Relaxed structures from a DFT study of Nb on Si's site in Si (Fd-3m)

They can include metastable forms and reference structures, such as a clean host or a free molecule. Learned potentials proposed many of the starting structures, and made any amorphous part.

A periodic cell (NbSi255, charge +1), relaxed in r2SCAN:
256
Lattice="-10.8885 10.8885 10.8885 10.8885 -10.8885 10.8885 10.8885 10.8885 -10.8885" pbc="T T T"
Si 9.7 9.594 -9.477
Si 8.21 10.877 -8.17
Si 6.821 9.529 -6.815
Si 12.24 9.457 -6.8
Si 6.797 14.949 -6.786
Si 5.458 10.889 -5.455
Si 10.898 10.87 -5.464
Si 13.612 8.139 -5.432
Si 8.167 8.156 -5.448
Si 5.44 16.333 -5.439
Si 6.807 6.802 -4.081
Si 12.244 6.788 -4.077
Si 4.089 9.536 -4.09
Si 9.529 9.522 -4.094
Si 6.815 12.246 -4.088
Si 2.797 5.507 -2.772
Si 5.448 2.719 -2.699
Si 10.887 2.71 -2.71
Si 16.321 2.721 -2.722
Si 8.172 5.444 -2.72
Si 13.605 5.435 -2.715
Si 5.456 8.181 -2.731
Si 10.889 8.165 -2.727
Si 8.176 10.885 -2.728
Si 5.452 13.606 -2.727
Si 9.523 1.356 -1.352
Si 14.972 1.358 -1.354
Si 6.811 4.089 -1.357
Si 12.246 4.075 -1.353
Si 9.53 6.807 -1.361
Si 6.815 9.532 -1.36
Si 4.087 12.248 -1.365
Si 6.819 14.954 -1.362
Si 4.108 17.638 -1.38
Si 4.064 1.372 -1.339
Si 4.106 6.837 -1.344
Si 10.887 0.001 0.007
Si 16.337 -0.003 0.003
Si 8.161 2.719 0.006
Si 13.61 2.719 0.007
Si 18.981 2.764 -0.022
Si 10.885 5.442 0.003
Si 5.452 5.452 -0.001
Si 16.309 5.464 0.001
Si 2.72 8.186 -0.001
Si 8.171 8.167 0.001
Si 13.6 8.172 -0.001
Si 5.448 10.888 -0.002
Si 2.72 13.604 -0.006
Si 0.005 16.322 0.005
Si 5.461 16.303 -0.001
Si 2.77 18.978 -0.016
Nb 0.115 2.602 0.115
Si 2.667 2.677 0.053
Si 0.653 0.098 0.653
Si 4.054 4.096 1.325
Si 9.519 -1.357 1.36
Si 17.708 1.344 1.368
Si 6.785 1.356 1.351
Si 12.246 1.365 1.372
Si 9.522 4.083 1.365
Si 14.969 4.084 1.364
Si 1.368 6.822 1.367
Si 6.808 6.811 1.367
Si 12.247 6.804 1.362
Si 4.09 9.534 1.368
Si 9.534 9.527 1.362
Si 1.354 12.248 1.354
Si 6.812 12.244 1.362
Si 4.085 14.958 1.359
Si 1.368 17.673 1.368
Si 2.469 -0.151 2.469
Si 16.347 -2.721 2.719
Si 8.154 0.005 2.717
Si 13.614 -0.005 2.716
Si 0.053 2.677 2.667
Si 5.382 2.697 2.687
Si 10.886 2.733 2.733
Si 16.336 2.717 2.714
Si 2.72 5.448 2.719
Si 8.15 5.432 2.727
Si 13.607 5.446 2.728
Si -0.001 8.186 2.72
Si 5.45 8.171 2.731
Si 10.882 8.158 2.726
Si 2.722 10.892 2.722
Si 8.172 10.885 2.724
Si -0.006 13.604 2.72
Si 5.446 13.601 2.72
Si 2.724 16.312 2.724
Si -2.772 5.507 2.797
Si -0.016 18.978 2.77
Si 3.887 1.304 3.887
Si 9.517 -4.068 4.068
Si 6.783 -1.354 4.069
Si 12.244 -1.358 4.077
Si -1.339 1.372 4.064
Si 9.515 1.366 4.079
Si 14.974 1.355 4.076
Si 1.325 4.096 4.054
Si 6.763 4.06 4.062
Si 12.245 4.099 4.101
Si -1.344 6.837 4.106
Si 4.082 6.81 4.082
Si 9.521 6.796 4.091
Si 14.966 6.805 4.09
Si -4.09 9.536 4.089
Si 1.368 9.534 4.09
Si 6.82 9.528 4.097
Si 12.247 9.518 4.086
Si -1.365 12.248 4.087
Si 4.09 12.248 4.09
Si 1.359 14.958 4.085
Si 6.803 14.97 4.076
Si -1.38 17.638 4.108
Si 4.081 17.679 4.081
Si 5.334 0.013 5.334
Si 8.152 -2.707 5.431
Si 13.622 -2.711 5.432
Si 10.883 0.005 5.435
Si -2.699 2.719 5.448
Si 2.687 2.697 5.382
Si 8.142 2.724 5.431
Si 13.611 2.716 5.434
Si 5.437 5.439 5.437
Si -0.002 10.888 5.448
Si 2.719 13.601 5.446
Si -5.439 16.333 5.44
Si 5.44 16.324 5.44
Si -0.001 5.452 5.452
Si 10.888 5.468 5.475
Si -2.731 8.181 5.456
Si 2.731 8.171 5.45
Si 8.177 8.163 5.462
Si -5.455 10.889 5.458
Si 5.456 10.887 5.456
Si -2.727 13.606 5.452
Si -0.001 16.303 5.461
Si 6.736 1.355 6.736
Si 9.501 -6.761 6.769
Si 6.785 -4.065 6.785
Si 12.24 -4.064 6.789
Si 4.069 -1.354 6.783
Si 9.514 -1.352 6.791
Si 1.351 1.356 6.785
Si 12.245 1.362 6.797
Si -1.357 4.089 6.811
Si 4.062 4.06 6.763
Si 9.513 4.085 6.801
Si 14.97 4.068 6.798
Si -4.081 6.802 6.807
Si 1.367 6.811 6.808
Si 6.807 6.797 6.807
Si -6.815 9.529 6.821
Si -1.36 9.531 6.815
Si 4.097 9.528 6.82
Si 9.566 9.513 6.829
Si -4.088 12.246 6.815
Si 1.362 12.244 6.812
Si 6.818 12.264 6.818
Si -6.786 14.949 6.797
Si -1.362 14.954 6.819
Si 4.076 14.97 6.803
Si 12.248 6.843 6.855
Si 8.145 -5.419 8.145
Si 8.122 0.007 8.122
Si 5.43 2.724 8.142
Si 2.727 5.432 8.15
Si 5.431 -2.707 8.153
Si 10.887 -2.701 8.156
Si 2.717 0.005 8.154
Si 13.613 0.006 8.158
Si 0.006 2.719 8.161
Si 10.877 2.72 8.155
Si -2.72 5.444 8.172
Si 13.609 5.425 8.157
Si 8.175 5.455 8.175
Si -5.448 8.156 8.167
Si 0.001 8.167 8.171
Si 5.462 8.163 8.177
Si 8.164 10.85 8.164
Si -8.17 10.877 8.209
Si -2.728 10.885 8.176
Si 2.724 10.885 8.172
Si 10.927 8.232 8.272
Si 12.257 -6.711 9.421
Si 6.769 -6.761 9.501
Si 4.068 -4.068 9.517
Si 9.499 -4.053 9.499
Si 1.359 -1.357 9.519
Si 6.791 -1.352 9.514
Si 12.247 -1.348 9.522
Si -1.352 1.356 9.523
Si 4.078 1.366 9.515
Si 9.498 1.36 9.498
Si 1.365 4.083 9.522
Si 6.801 4.085 9.513
Si 12.243 4.072 9.522
Si -1.361 6.807 9.53
Si 4.091 6.796 9.521
Si 9.544 6.815 9.544
Si -4.094 9.522 9.529
Si 1.362 9.527 9.534
Si 9.505 12.252 9.505
Si 6.829 9.513 9.566
Si -9.477 9.594 9.7
Si 10.871 -5.379 10.871
Si 8.156 -2.702 10.887
Si 0.007 0.001 10.887
Si 5.435 0.005 10.883
Si 10.871 0.009 10.871
Si -2.711 2.71 10.887
Si 2.733 2.733 10.886
Si 8.155 2.72 10.877
Si 0.003 5.442 10.885
Si 5.475 5.468 10.888
Si -2.727 8.165 10.889
Si 2.726 8.158 10.882
Si 8.273 8.232 10.927
Si -5.464 10.87 10.898
Si 6.789 -4.064 12.24
Si 4.077 -1.358 12.244
Si 9.522 -1.348 12.247
Si 1.372 1.365 12.247
Si 6.797 1.362 12.245
Si -1.353 4.075 12.246
Si 4.101 4.099 12.245
Si 9.522 4.072 12.243
Si -4.077 6.788 12.244
Si 1.362 6.804 12.247
Si 6.855 6.843 12.248
Si -6.8 9.457 12.24
Si 4.086 9.518 12.247
Si 9.421 -6.711 12.257
Si 5.432 -2.711 13.621
Si 2.716 -0.005 13.613
Si 8.158 0.006 13.613
Si 0.007 2.719 13.61
Si 5.434 2.716 13.611
Si -2.715 5.435 13.605
Si 2.728 5.446 13.607
Si 8.157 5.425 13.609
Si -5.432 8.139 13.612
Si -0.001 8.172 13.6
Si -1.354 1.358 14.972
Si 4.076 1.355 14.974
Si 1.364 4.084 14.969
Si 6.798 4.068 14.97
Si 4.09 6.805 14.966
Si 2.719 -2.721 16.347
Si 0.003 -0.003 16.337
Si -2.722 2.721 16.321
Si 2.714 2.717 16.336
Si 0.001 5.464 16.309
Si 1.368 1.344 17.708
Si -0.021 2.764 18.981

A periodic cell (NbSi255, charge +1), relaxed in HSE06:
256
Lattice="-10.8781 10.8781 10.8781 10.8781 -10.8781 10.8781 10.8781 10.8781 -10.8781" pbc="T T T"
Si 14.954 6.799 -6.801
Si 12.233 9.514 -6.802
Si 9.518 12.235 -6.801
Si 6.799 14.951 -6.798
Si 5.431 5.446 -5.432
Si 16.312 5.439 -5.438
Si 8.154 8.156 -5.444
Si 13.594 8.157 -5.442
Si 10.876 10.875 -5.442
Si 8.158 13.593 -5.438
Si 5.442 16.308 -5.432
Si 9.52 4.082 -4.077
Si 6.801 6.801 -4.077
Si 12.236 6.793 -4.087
Si 9.512 9.517 -4.087
Si 6.781 12.24 -4.093
Si 4.087 4.122 -4.033
Si 5.442 2.723 -2.705
Si 8.156 5.437 -2.719
Si 13.589 5.41 -2.744
Si 2.711 5.464 -2.69
Si 10.868 8.149 -2.732
Si 5.434 8.158 -2.719
Si 8.129 10.87 -2.744
Si 5.432 13.598 -2.72
Si 4.08 1.361 -1.353
Si 1.359 4.08 -1.353
Si 6.802 4.083 -1.35
Si 12.237 4.073 -1.36
Si 17.68 4.07 -1.363
Si 9.515 6.796 -1.359
Si 14.965 6.753 -1.402
Si 1.359 9.522 -1.358
Si 6.792 9.518 -1.36
Si 12.232 9.513 -1.382
Si 4.075 12.24 -1.36
Si 9.472 12.247 -1.402
Si 6.789 14.961 -1.363
Si 4.073 17.676 -1.36
Si 9.532 1.362 -1.342
Si 4.081 6.813 -1.342
Si 13.56 8.076 -0.075
Si 10.794 10.841 -0.075
Si 5.439 0.001 0.006
Si 10.887 -0.002 0.01
Si 2.72 2.72 0.006
Si 8.159 2.72 0.007
Si 13.598 2.714 0
Si 19.037 2.713 0
Si -0.001 5.439 0.005
Si 5.439 5.44 0.007
Si 10.87 5.43 -0.003
Si 16.32 5.425 -0.003
Si 2.717 8.168 0.01
Si 8.149 8.151 -0.003
Si 0 10.884 -0.002
Si 5.433 10.879 0
Si 2.715 13.612 -0.014
Si 8.144 13.601 -0.003
Si 5.432 16.319 0
Si 2.715 19.038 -0.001
Si 0.001 21.753 -0.001
Si 4.073 -1.357 1.359
Si 9.518 -1.358 1.363
Si 1.362 1.354 1.359
Si 6.799 1.362 1.364
Si 12.24 1.36 1.366
Si 17.677 1.356 1.358
Si -1.346 4.062 1.358
Si 4.081 4.08 1.364
Si 9.517 4.08 1.366
Si 14.958 4.073 1.359
Si 1.361 6.799 1.363
Si 6.799 6.798 1.366
Si 12.226 6.787 1.36
Si -1.353 9.518 1.359
Si 4.079 9.521 1.366
Si 9.506 9.507 1.36
Si 1.361 12.245 1.353
Si 6.792 12.239 1.359
Si 4.075 14.958 1.358
Si 1.355 17.676 1.357
Si 5.429 -2.71 2.722
Si 10.876 -2.716 2.723
Si 2.72 0.001 2.722
Si 8.159 0.003 2.723
Si 13.599 -0.002 2.718
Si 19.037 -0.003 2.717
Si 0.009 2.71 2.722
Si 5.453 2.734 2.724
Si 10.879 2.721 2.724
Si 16.317 2.714 2.719
Si -2.695 5.41 2.728
Si 2.722 5.44 2.723
Si 13.603 5.438 2.714
Si 8.195 5.476 2.723
Si 0.003 8.157 2.723
Si 5.44 8.16 2.724
Si 10.981 8.262 2.709
Si -2.71 10.873 2.725
Si 2.717 10.88 2.718
Si 8.157 10.884 2.714
Si 0 13.6 2.714
Si 5.433 13.598 2.719
Si 2.716 16.318 2.717
Si -0.01 19.028 2.718
Si 9.512 -4.071 4.081
Si 14.958 -4.072 4.08
Si 6.797 -1.356 4.08
Si 12.233 -1.357 4.084
Si 17.675 -1.36 4.076
Si 4.086 1.367 4.078
Si 9.517 1.363 4.084
Si 14.951 1.36 4.077
Si 1.363 4.078 4.08
Si 6.821 4.102 4.08
Si 12.239 4.085 4.078
Si -1.352 6.793 4.081
Si 4.082 6.798 4.084
Si 14.957 6.787 4.091
Si 9.584 6.865 4.055
Si -4.057 9.513 4.085
Si 1.362 9.514 4.084
Si 6.804 9.52 4.078
Si -1.353 12.239 4.08
Si 4.079 12.232 4.077
Si 9.506 12.238 4.091
Si 1.359 14.956 4.076
Si 6.792 14.958 4.08
Si -1.375 17.662 4.078
Si 10.868 -5.426 5.449
Si 8.154 -2.714 5.442
Si 13.594 -2.716 5.441
Si 5.44 0.006 5.439
Si 10.869 0.002 5.448
Si 16.307 -0.002 5.43
Si 2.725 2.722 5.439
Si 8.163 2.729 5.443
Si 13.593 2.721 5.438
Si 0.005 5.435 5.442
Si 5.448 5.444 5.443
Si 10.892 5.468 5.425
Si -2.708 8.149 5.449
Si 2.721 8.15 5.449
Si 8.187 8.173 5.425
Si 0.003 10.875 5.441
Si 5.44 10.874 5.438
Si -2.713 13.59 5.446
Si 2.717 13.588 5.43
Si 8.149 13.601 5.447
Si -0.003 16.313 5.434
Si -5.364 10.841 5.523
Si 12.262 6.865 6.733
Si 9.584 9.543 6.733
Si 9.515 -6.799 6.802
Si 6.801 -4.081 6.797
Si 12.236 -4.071 6.805
Si 4.08 -1.36 6.792
Si 9.503 -1.358 6.814
Si 14.954 -1.358 6.799
Si 1.359 1.361 6.792
Si 6.797 1.364 6.804
Si 12.233 1.363 6.8
Si -1.362 4.082 6.797
Si 4.083 4.078 6.804
Si 9.528 4.098 6.789
Si 14.951 4.08 6.8
Si -4.08 6.796 6.802
Si 1.361 6.784 6.814
Si 6.817 6.809 6.789
Si -6.799 9.507 6.811
Si -1.352 9.517 6.805
Si 4.082 9.514 6.8
Si -4.038 12.247 6.845
Si 1.361 12.235 6.799
Si 6.799 12.232 6.8
Si 4.081 14.94 6.785
Si 2.714 -0.005 8.149
Si 13.594 5.476 8.122
Si 10.892 8.173 8.13
Si 8.195 10.875 8.122
Si 10.87 -8.156 8.168
Si 8.156 -5.439 8.161
Si 5.431 -2.726 8.152
Si 10.875 -2.714 8.163
Si 8.136 0.002 8.181
Si 13.594 0.003 8.158
Si -0.007 2.712 8.152
Si 5.438 2.719 8.167
Si 10.874 2.729 8.154
Si -2.72 5.437 8.161
Si 2.721 5.417 8.181
Si 8.163 5.444 8.154
Si -5.437 8.151 8.168
Si 0.005 8.156 8.163
Si 5.448 8.155 8.154
Si -8.153 10.884 8.16
Si -2.695 10.87 8.188
Si 2.722 10.875 8.158
Si -0.001 13.593 8.159
Si 5.439 13.591 8.158
Si 9.52 -4.081 9.516
Si 6.773 -1.381 9.544
Si 4.066 1.347 9.522
Si 9.513 1.364 9.52
Si 1.338 4.054 9.544
Si 6.801 4.082 9.516
Si 12.237 4.102 9.496
Si -1.362 6.801 9.516
Si 4.083 6.794 9.52
Si 9.528 6.809 9.5
Si -4.079 9.518 9.525
Si 1.363 9.518 9.52
Si 6.821 9.518 9.496
Si 4.08 12.234 9.518
Si 9.517 12.232 9.519
Si 8.165 -2.726 10.886
Si 5.396 -0.008 10.922
Si 2.711 2.676 10.922
Si 8.15 2.719 10.879
Si -0.007 5.446 10.886
Si 5.438 5.431 10.879
Si 10.874 5.444 10.869
Si -2.72 8.158 10.883
Si 2.725 8.159 10.877
Si 8.163 8.155 10.869
Si 5.453 10.874 10.864
Si 6.84 -4.125 12.23
Si 4.104 -1.611 12.213
Si 1.108 1.385 12.213
Si -1.406 4.121 12.23
Si 9.513 4.078 12.234
Si -4.097 6.813 12.236
Si 1.359 6.806 12.237
Si 6.797 6.794 12.234
Si 4.086 9.52 12.231
Si 9.517 9.514 12.235
Si 6.796 1.347 12.251
Si 4.066 4.077 12.251
Nb 3.225 0.506 13.092
Si 5.514 -2.803 13.636
Si 5.395 2.676 13.605
Si -0.084 2.795 13.636
Si 2.714 5.449 13.603
Si 8.136 5.417 13.596
Si -2.749 5.464 13.606
Si 5.44 8.159 13.592
Si 1.621 -1.098 14.696
Si 1.354 4.102 14.963
Si 6.772 4.053 14.979
Si 4.104 1.385 15.209
Si 2.73 -2.616 16.214
Si 0.103 0.011 16.214
Si 2.681 2.795 16.401
Si 1.348 1.36 17.689
Si 1.361 -1.358 20.391

A periodic cell (NbSi255, net moment 1 μB), relaxed in HSE06:
256
Lattice="-10.8781 10.8781 10.8781 10.8781 -10.8781 10.8781 10.8781 10.8781 -10.8781" pbc="T T T"
Si 9.473 12.27 -6.802
Si 8.142 8.157 -5.437
Si 10.769 10.962 -5.356
Si 8.126 13.621 -5.439
Si 9.516 4.079 -4.081
Si 14.959 4.081 -4.081
Si 6.789 6.796 -4.077
Si 12.225 6.784 -4.065
Si 6.788 12.24 -4.077
Si 9.474 9.515 -4.047
Si 5.438 2.719 -2.719
Si 10.878 2.721 -2.721
Si 16.316 2.72 -2.72
Si 8.157 5.44 -2.721
Si 13.596 5.431 -2.711
Si 5.432 8.157 -2.716
Si 10.873 8.164 -2.718
Si 2.717 10.878 -2.718
Si 8.126 10.878 -2.696
Si 5.433 13.6 -2.717
Si 2.718 16.319 -2.718
Si 4.081 1.357 -1.358
Si 9.521 1.36 -1.362
Si 14.953 1.361 -1.362
Si 20.394 1.358 -1.359
Si 6.799 4.079 -1.36
Si 12.236 4.074 -1.354
Si 4.075 6.797 -1.357
Si 9.516 6.8 -1.36
Si 1.359 9.518 -1.358
Si 4.075 12.238 -1.357
Si 9.515 12.235 -1.361
Si 6.777 9.516 -1.343
Si 10.879 0 -0.002
Si 2.717 2.727 -0.008
Si 8.163 2.722 -0.002
Si 13.596 2.716 0.003
Si 19.035 2.718 0.001
Si 0 5.437 0.002
Si 5.438 5.438 0
Si 10.878 5.441 -0.001
Si 2.717 8.158 0.003
Si 8.154 8.158 0.001
Si 0.001 10.879 0.003
Si 5.426 10.879 0.011
Si 10.876 10.878 -0.001
Si 2.718 13.599 0.002
Si 1.346 1.373 1.346
Si 1.371 17.663 1.346
Si 14.953 -1.36 1.358
Si 6.807 1.361 1.358
Si 12.236 1.358 1.361
Si 17.667 1.362 1.357
Si -1.362 4.079 1.361
Si 4.081 4.077 1.362
Si 9.521 4.082 1.359
Si 14.953 4.081 1.359
Si 1.359 6.797 1.362
Si 6.798 6.798 1.361
Si 12.237 6.8 1.358
Si -1.354 9.519 1.367
Si 4.072 9.517 1.367
Si 9.516 9.518 1.359
Si 1.359 12.239 1.362
Si 6.798 12.237 1.36
Si -1.363 14.959 1.362
Si 4.08 14.958 1.361
Si 2.827 0.083 2.637
Si -0.109 18.953 2.636
Si 10.878 -2.719 2.72
Si 8.164 0.001 2.718
Si 13.595 -0.001 2.72
Si 19.02 0.001 2.718
Si -0.006 2.721 2.726
Si 5.47 2.743 2.719
Si 10.879 2.721 2.719
Si 16.31 2.723 2.718
Si 2.72 5.438 2.72
Si 8.169 5.45 2.719
Si 13.595 5.441 2.719
Si 0.002 8.157 2.723
Si 5.438 8.158 2.721
Si 10.88 8.162 2.718
Si -2.72 10.878 2.721
Si 2.716 10.879 2.723
Si 8.158 10.877 2.719
Si -0.003 13.599 2.72
Si 5.441 13.597 2.72
Si 2.723 16.316 2.726
Si 9.521 -4.081 4.079
Si 14.953 -4.081 4.08
Nb 1.359 -1.36 4.079
Si 6.808 -1.36 4.079
Si 12.237 -1.36 4.079
Si 17.666 -1.36 4.079
Si 4.122 1.391 4.083
Si 9.521 1.361 4.08
Si 14.953 1.361 4.079
Si 1.359 4.08 4.079
Si 6.818 4.096 4.081
Si 12.237 4.081 4.079
Si 17.655 4.096 4.077
Si -1.362 6.797 4.079
Si 4.079 6.797 4.08
Si 9.524 6.806 4.08
Si -4.08 9.518 4.079
Si 1.359 9.518 4.079
Si 6.798 9.518 4.079
Si -1.362 12.239 4.08
Si 4.08 12.239 4.079
Si 1.359 14.957 4.079
Si -1.404 17.645 4.083
Si 10.879 -5.441 5.439
Si 8.164 -2.721 5.44
Si 13.595 -2.719 5.439
Si 5.454 0.001 5.441
Si 10.879 -0.001 5.439
Si 16.31 0.001 5.44
Si 2.723 2.721 5.433
Si 8.164 2.723 5.44
Si 13.595 2.721 5.439
Si -0.003 5.438 5.439
Si 5.441 5.439 5.439
Si 10.879 5.441 5.44
Si -2.72 8.158 5.438
Si 2.716 8.157 5.436
Si 8.158 8.159 5.439
Si -5.44 10.877 5.439
Si 0.002 10.879 5.436
Si 5.438 10.878 5.438
Si -2.724 13.597 5.439
Si 2.72 13.599 5.439
Si -0.005 16.315 5.433
Si 2.826 -2.803 5.523
Si 14.953 -6.801 6.8
Si 6.808 -4.082 6.801
Si 12.236 -4.078 6.797
Si 4.122 -1.357 6.831
Si 9.521 -1.36 6.801
Si 14.953 -1.36 6.801
Si 1.371 1.374 6.813
Si 6.807 1.362 6.801
Si 12.238 1.358 6.797
Si -1.363 4.077 6.797
Si 4.08 4.079 6.798
Si 9.521 4.081 6.8
Si 14.953 4.082 6.8
Si -4.08 6.799 6.798
Si 1.359 6.797 6.797
Si 6.798 6.799 6.799
Si 12.237 6.8 6.801
Si -6.799 9.518 6.8
Si -1.354 9.517 6.792
Si 4.072 9.519 6.792
Si 9.516 9.519 6.8
Si -4.08 12.237 6.799
Si 1.359 12.239 6.797
Si 6.798 12.238 6.798
Si 5.426 8.157 8.147
Si -2.708 10.879 8.147
Si 10.878 -8.161 8.16
Si 8.163 -5.442 8.161
Si 13.596 -5.437 8.156
Si 5.47 -2.72 8.183
Si 10.879 -2.72 8.16
Si 2.723 -0.006 8.16
Si 8.164 0.001 8.162
Si 0 2.727 8.167
Si 5.439 2.718 8.157
Si 10.878 2.717 8.156
Si -2.72 5.438 8.158
Si 2.718 5.438 8.157
Si 8.158 5.439 8.159
Si -5.437 8.159 8.158
Si 0.001 8.158 8.156
Si 10.875 8.159 8.16
Si -8.158 10.878 8.16
Si 2.717 10.879 8.156
Si 8.154 10.878 8.158
Si 6.799 -6.8 9.519
Si 12.236 -6.794 9.513
Si 4.081 -4.077 9.517
Si 9.521 -4.08 9.521
Si 1.359 -1.36 9.519
Si 6.819 -1.358 9.536
Si 4.08 1.358 9.518
Si 9.521 1.361 9.521
Si -4.081 4.079 9.519
Si 1.36 4.084 9.524
Si 6.797 4.079 9.518
Si 12.238 4.074 9.513
Si -6.798 6.8 9.519
Si -1.357 6.797 9.516
Si 4.075 6.798 9.516
Si 9.515 6.801 9.52
Si -9.519 9.518 9.518
Si -4.06 9.516 9.501
Si 1.359 9.518 9.516
Si 6.777 9.52 9.501
Si 5.438 -5.439 10.878
Si 2.72 -2.72 10.877
Si 8.17 -2.721 10.889
Si 5.441 0 10.879
Si -2.72 2.719 10.877
Si 2.718 2.717 10.877
Si 8.158 2.72 10.878
Si -5.439 5.44 10.88
Si 0 5.442 10.881
Si 5.433 5.436 10.876
Si 10.878 5.431 10.87
Si -8.155 8.165 10.877
Si -2.714 8.157 10.875
Si 2.717 8.158 10.877
Si 8.125 8.158 10.854
Si -5.408 10.878 10.854
Si 5.432 10.879 10.875
Si 10.873 10.871 10.877
Si 6.798 -4.079 12.238
Si 4.08 -1.359 12.237
Si 1.359 1.358 12.236
Si 6.798 1.36 12.239
Si -1.357 4.077 12.237
Si 4.075 4.076 12.237
Si -4.071 6.796 12.236
Si 1.359 6.8 12.24
Si 6.788 6.797 12.236
Si -6.756 9.515 12.206
Si -1.357 9.518 12.236
Si 9.473 9.521 12.206
Si 8.155 -5.439 13.598
Si 5.438 -2.719 13.598
Si 2.716 -0.004 13.596
Si 0.001 2.717 13.597
Si 5.426 2.708 13.597
Si -2.714 5.435 13.597
Si 2.717 5.437 13.598
Si 8.126 5.416 13.597
Si -5.425 8.157 13.596
Si 5.432 8.157 13.597
Si 4.072 -4.072 14.957
Si 1.359 -1.36 14.957
Si -1.354 1.352 14.957
Si 4.072 1.352 14.958
Si -4.06 4.062 14.955
Si 1.359 4.077 14.957
Si 6.778 4.062 14.96
Si -6.756 6.767 14.954
Si 5.426 -5.428 16.318
Si 2.716 -2.716 16.319
Si 0.002 -0.004 16.319
Si -2.709 2.708 16.318
Si 2.717 2.717 16.318
Si -5.408 5.415 16.318
Si 5.432 5.435 16.318
Si 1.359 1.358 17.679
Si -1.357 4.076 17.678
